Relaxed structures: P-3m1 SnS2(0001) on Pa-3 ZnSe2(110)

10 cells of SnS2(0001) on 2 of ZnSe2(110), with [1-100] along [001]; the film is strained by −1.0% and −3.0% in the plane and +2.0% along its normal. The learned potential PET-MAD placed the film on the substrate, for up to three pairs of terminations. DFT then relaxed up to 6 Å on each side of the interface, with the rest of the substrate held and the rest of the film rigid, and the same atoms of each slab alone.

The interface (80 S, 80 Se, 40 Sn and 40 Zn atoms), relaxed in r2SCAN+rVV10:
240
Lattice="6.2798 0 0 0 17.7621 0 0 0 60.48" pbc="T T F"
Se 5.268 6.658 7.446
Se 5.268 15.539 7.446
Se 5.517 1.338 8.361
Se 0.806 3.151 8.431
Se 5.517 10.219 8.361
Se 0.806 12.033 8.431
Zn 3.226 6.68 8.785
Zn 3.226 15.561 8.785
Zn 3.244 2.303 8.938
Zn 3.244 11.184 8.938
Se 0.604 6.737 9.219
Se 0.604 15.618 9.219
Se 3.87 4.518 9.831
Se 3.87 13.399 9.831
Zn 6.217 0.055 10.513
Zn 6.217 8.936 10.513
Zn 0.167 4.402 10.6
Zn 0.167 13.283 10.6
Se 2.385 0.927 10.777
Se 3.82 7.939 10.828
Se 2.385 9.809 10.777
Se 3.82 16.82 10.828
Se 2.464 4.444 11.746
Se 2.464 13.325 11.746
Se 5.613 2.226 11.957
Se 5.613 11.107 11.957
Zn 3.14 2.22 12.939
Se 5.596 5.694 12.939
Zn 3.14 6.661 12.939
Se 0.683 7.627 12.939
Zn 3.14 11.101 12.939
Se 5.596 14.575 12.939
Zn 3.14 15.542 12.939
Se 0.683 16.508 12.939
Se 0.683 2.22 13.905
Se 0.683 11.101 13.905
Se 3.823 0 14.193
Se 3.823 8.881 14.193
Zn 0 0 15.159
Se 3.823 3.474 15.159
Zn 0 4.441 15.159
Se 2.457 5.407 15.159
Zn 0 8.881 15.159
Se 3.823 12.355 15.159
Zn 0 13.322 15.159
Se 2.457 14.288 15.159
Se 2.457 0 16.125
Se 2.457 8.881 16.125
Se 5.596 6.661 16.413
Se 5.596 15.542 16.413
Se 5.596 1.254 17.379
Zn 3.14 2.22 17.379
Se 0.683 3.187 17.379
Zn 3.14 6.661 17.379
Se 5.596 10.135 17.379
Zn 3.14 11.101 17.379
Se 0.683 12.068 17.379
Zn 3.14 15.542 17.379
Se 0.683 6.661 18.346
Se 0.683 15.542 18.346
Se 3.823 4.441 18.633
Se 3.823 13.322 18.633
Zn 0 0 19.6
Se 2.457 0.966 19.6
Zn 0 4.441 19.6
Se 3.823 7.915 19.6
Zn 0 8.881 19.6
Se 2.457 9.847 19.6
Zn 0 13.322 19.6
Se 3.823 16.796 19.6
Se 2.457 4.441 20.566
Se 2.457 13.322 20.566
Se 5.596 2.22 20.853
Se 5.596 11.101 20.853
Zn 3.14 2.22 21.82
Se 5.596 5.694 21.82
Zn 3.14 6.661 21.82
Se 0.683 7.627 21.82
Zn 3.14 11.101 21.82
Se 5.596 14.575 21.82
Zn 3.14 15.542 21.82
Se 0.683 16.508 21.82
Se 0.683 2.22 22.786
Se 0.683 11.101 22.786
Se 3.823 0 23.074
Se 3.823 8.881 23.074
Zn 6.25 4.446 23.967
Zn 0.024 8.881 23.993
Zn 6.249 13.325 23.956
Zn 0.021 17.754 24
Se 3.806 3.458 24.074
Se 2.479 5.41 24.081
Se 3.805 12.346 24.057
Se 2.483 14.304 24.085
Se 2.474 8.885 25.019
Se 2.469 17.76 25.027
Se 5.63 6.671 25.208
Se 5.608 15.541 25.26
Se 0.68 12.055 26.104
Se 5.524 1.274 26.218
Se 0.661 3.161 26.168
Se 5.554 10.166 26.195
Zn 3.331 6.719 26.342
Zn 3.297 15.6 26.391
Zn 3.049 2.141 26.512
Zn 3.083 11.037 26.459
Se 0.725 6.583 27.144
Se 0.71 15.467 27.188
Se 3.765 4.353 27.725
Se 3.763 13.234 27.714
Zn 0.151 8.804 28.026
Zn 0.076 17.669 28.07
Zn 0.017 4.434 28.191
Zn 0.022 13.259 28.163
Se 3.98 7.942 28.501
Se 2.415 9.77 28.628
Se 3.9 16.804 28.588
Se 2.349 0.878 28.673
Se 2.113 4.609 29.484
Se 2.085 13.053 29.481
S 0.708 8.924 31.931
S 3.873 10.734 31.933
S 0.68 12.513 31.948
S 0.731 16.079 31.946
S 3.889 0.096 32.016
S 0.717 1.851 32.009
S 3.902 3.597 32.049
S 0.687 5.375 32.016
S 3.858 7.131 31.994
S 3.9 14.303 31.964
Sn 4.905 8.947 33.431
Sn 1.773 10.717 33.396
Sn 1.782 14.296 33.42
Sn 1.79 0.071 33.471
Sn 1.782 3.606 33.506
Sn 4.902 5.386 33.549
Sn 1.774 7.171 33.463
Sn 4.895 12.509 33.474
Sn 4.929 16.059 33.475
Sn 4.93 1.842 33.554
S 2.816 8.97 34.923
S 5.979 10.718 34.915
S 2.8 12.495 34.914
S 5.994 14.275 34.946
S 2.824 16.04 34.948
S 5.991 0.043 34.99
S 2.815 1.834 35.006
S 5.994 3.624 35.032
S 2.803 5.405 34.995
S 5.972 7.203 34.962
S 3.888 0.07 38.041
S 0.748 1.847 38.041
S 3.888 3.623 38.041
S 0.748 5.399 38.041
S 3.888 7.175 38.041
S 0.748 8.951 38.041
S 3.888 10.728 38.041
S 0.748 12.504 38.041
S 3.888 14.28 38.041
S 0.748 16.056 38.041
Sn 1.795 0.072 39.533
Sn 4.935 1.848 39.533
Sn 1.795 3.624 39.533
Sn 4.935 5.4 39.533
Sn 1.795 7.176 39.533
Sn 4.935 8.953 39.533
Sn 1.795 10.729 39.533
Sn 4.935 12.505 39.533
Sn 1.795 14.281 39.533
Sn 4.935 16.057 39.533
S 5.982 0.071 41.024
S 2.842 1.847 41.024
S 5.982 3.624 41.024
S 2.842 5.4 41.024
S 5.982 7.176 41.024
S 2.842 8.952 41.024
S 5.982 10.729 41.024
S 2.842 12.505 41.024
S 5.982 14.281 41.024
S 2.842 16.057 41.024
S 3.888 0.07 44.09
S 0.748 1.847 44.09
S 3.888 3.623 44.09
S 0.748 5.399 44.09
S 3.888 7.175 44.09
S 0.748 8.951 44.09
S 3.888 10.728 44.09
S 0.748 12.504 44.09
S 3.888 14.28 44.09
S 0.748 16.056 44.09
Sn 1.795 0.072 45.582
Sn 4.935 1.848 45.582
Sn 1.795 3.624 45.582
Sn 4.935 5.4 45.582
Sn 1.795 7.176 45.582
Sn 4.935 8.953 45.582
Sn 1.795 10.729 45.582
Sn 4.935 12.505 45.582
Sn 1.795 14.281 45.582
Sn 4.935 16.057 45.582
S 5.982 0.071 47.073
S 2.842 1.847 47.073
S 5.982 3.624 47.073
S 2.842 5.4 47.073
S 5.982 7.176 47.073
S 2.842 8.952 47.073
S 5.982 10.729 47.073
S 2.842 12.505 47.073
S 5.982 14.281 47.073
S 2.842 16.057 47.073
S 3.922 0.08 50.112
S 0.782 1.857 50.112
S 3.922 3.633 50.112
S 0.782 5.409 50.112
S 3.922 7.185 50.112
S 0.782 8.962 50.112
S 3.922 10.738 50.112
S 0.782 12.514 50.112
S 3.922 14.29 50.112
S 0.782 16.066 50.112
Sn 1.833 0.082 51.602
Sn 4.973 1.858 51.602
Sn 1.833 3.634 51.602
Sn 4.973 5.411 51.602
Sn 1.833 7.187 51.602
Sn 4.973 8.963 51.602
Sn 1.833 10.739 51.602
Sn 4.973 12.515 51.602
Sn 1.833 14.292 51.602
Sn 4.973 16.068 51.602
S 6.02 0.082 53.094
S 2.88 1.858 53.094
S 6.02 3.634 53.094
S 2.88 5.41 53.094
S 6.02 7.186 53.094
S 2.88 8.963 53.094
S 6.02 10.739 53.094
S 2.88 12.515 53.094
S 6.02 14.291 53.094
S 2.88 16.067 53.094

The strained slab of P-3m1 SnS2(0001) alone (80 S and 40 Sn atoms), relaxed in r2SCAN+rVV10:
120
Lattice="6.2798 0 0 0 17.7621 0 0 0 34.56" pbc="T T F"
S 3.853 0.08 6.746
S 0.713 1.855 6.745
S 3.853 3.633 6.746
S 0.712 5.409 6.744
S 3.851 7.186 6.745
S 0.711 8.961 6.746
S 3.851 10.738 6.745
S 0.711 12.512 6.746
S 3.852 14.29 6.746
S 0.712 16.066 6.744
Sn 1.762 0.081 8.236
Sn 4.904 1.858 8.236
Sn 1.763 3.633 8.236
Sn 4.902 5.411 8.236
Sn 1.762 7.187 8.236
Sn 4.901 8.963 8.236
Sn 1.761 10.738 8.236
Sn 4.901 12.514 8.236
Sn 1.762 14.291 8.236
Sn 4.903 16.067 8.236
S 5.95 0.08 9.727
S 2.811 1.856 9.726
S 5.951 3.634 9.726
S 2.81 5.41 9.727
S 5.951 7.187 9.728
S 2.81 8.962 9.728
S 5.95 10.738 9.726
S 2.81 12.514 9.727
S 5.95 14.29 9.726
S 2.811 16.067 9.726
S 3.88 0.08 12.763
S 0.74 1.856 12.763
S 3.88 3.632 12.763
S 0.74 5.409 12.763
S 3.88 7.185 12.763
S 0.74 8.961 12.763
S 3.88 10.737 12.763
S 0.74 12.513 12.763
S 3.88 14.29 12.763
S 0.74 16.066 12.763
Sn 1.788 0.081 14.255
Sn 4.928 1.858 14.255
Sn 1.788 3.634 14.255
Sn 4.928 5.41 14.255
Sn 1.788 7.186 14.255
Sn 4.928 8.962 14.255
Sn 1.788 10.739 14.255
Sn 4.928 12.515 14.255
Sn 1.788 14.291 14.255
Sn 4.928 16.067 14.255
S 5.975 0.081 15.746
S 2.835 1.857 15.746
S 5.975 3.633 15.746
S 2.835 5.41 15.746
S 5.975 7.186 15.746
S 2.835 8.962 15.746
S 5.975 10.738 15.746
S 2.835 12.514 15.746
S 5.975 14.291 15.746
S 2.835 16.067 15.746
S 3.88 0.08 18.813
S 0.74 1.856 18.813
S 3.88 3.632 18.813
S 0.74 5.409 18.813
S 3.88 7.185 18.813
S 0.74 8.961 18.813
S 3.88 10.737 18.813
S 0.74 12.513 18.813
S 3.88 14.29 18.813
S 0.74 16.066 18.813
Sn 1.788 0.081 20.305
Sn 4.928 1.858 20.305
Sn 1.788 3.634 20.305
Sn 4.928 5.41 20.305
Sn 1.788 7.186 20.305
Sn 4.928 8.962 20.305
Sn 1.788 10.739 20.305
Sn 4.928 12.515 20.305
Sn 1.788 14.291 20.305
Sn 4.928 16.067 20.305
S 5.975 0.081 21.796
S 2.835 1.857 21.796
S 5.975 3.633 21.796
S 2.835 5.41 21.796
S 5.975 7.186 21.796
S 2.835 8.962 21.796
S 5.975 10.738 21.796
S 2.835 12.514 21.796
S 5.975 14.291 21.796
S 2.835 16.067 21.796
S 3.914 0.09 24.835
S 0.775 1.866 24.835
S 3.914 3.643 24.835
S 0.775 5.419 24.835
S 3.914 7.195 24.835
S 0.775 8.971 24.835
S 3.914 10.747 24.835
S 0.775 12.524 24.835
S 3.914 14.3 24.835
S 0.775 16.076 24.835
Sn 1.826 0.092 26.325
Sn 4.965 1.868 26.325
Sn 1.826 3.644 26.325
Sn 4.965 5.42 26.325
Sn 1.826 7.197 26.325
Sn 4.965 8.973 26.325
Sn 1.826 10.749 26.325
Sn 4.965 12.525 26.325
Sn 1.826 14.301 26.325
Sn 4.965 16.078 26.325
S 6.013 0.091 27.816
S 2.873 1.867 27.816
S 6.013 3.644 27.816
S 2.873 5.42 27.816
S 6.013 7.196 27.816
S 2.873 8.972 27.816
S 6.013 10.748 27.816
S 2.873 12.525 27.816
S 6.013 14.301 27.816
S 2.873 16.077 27.816
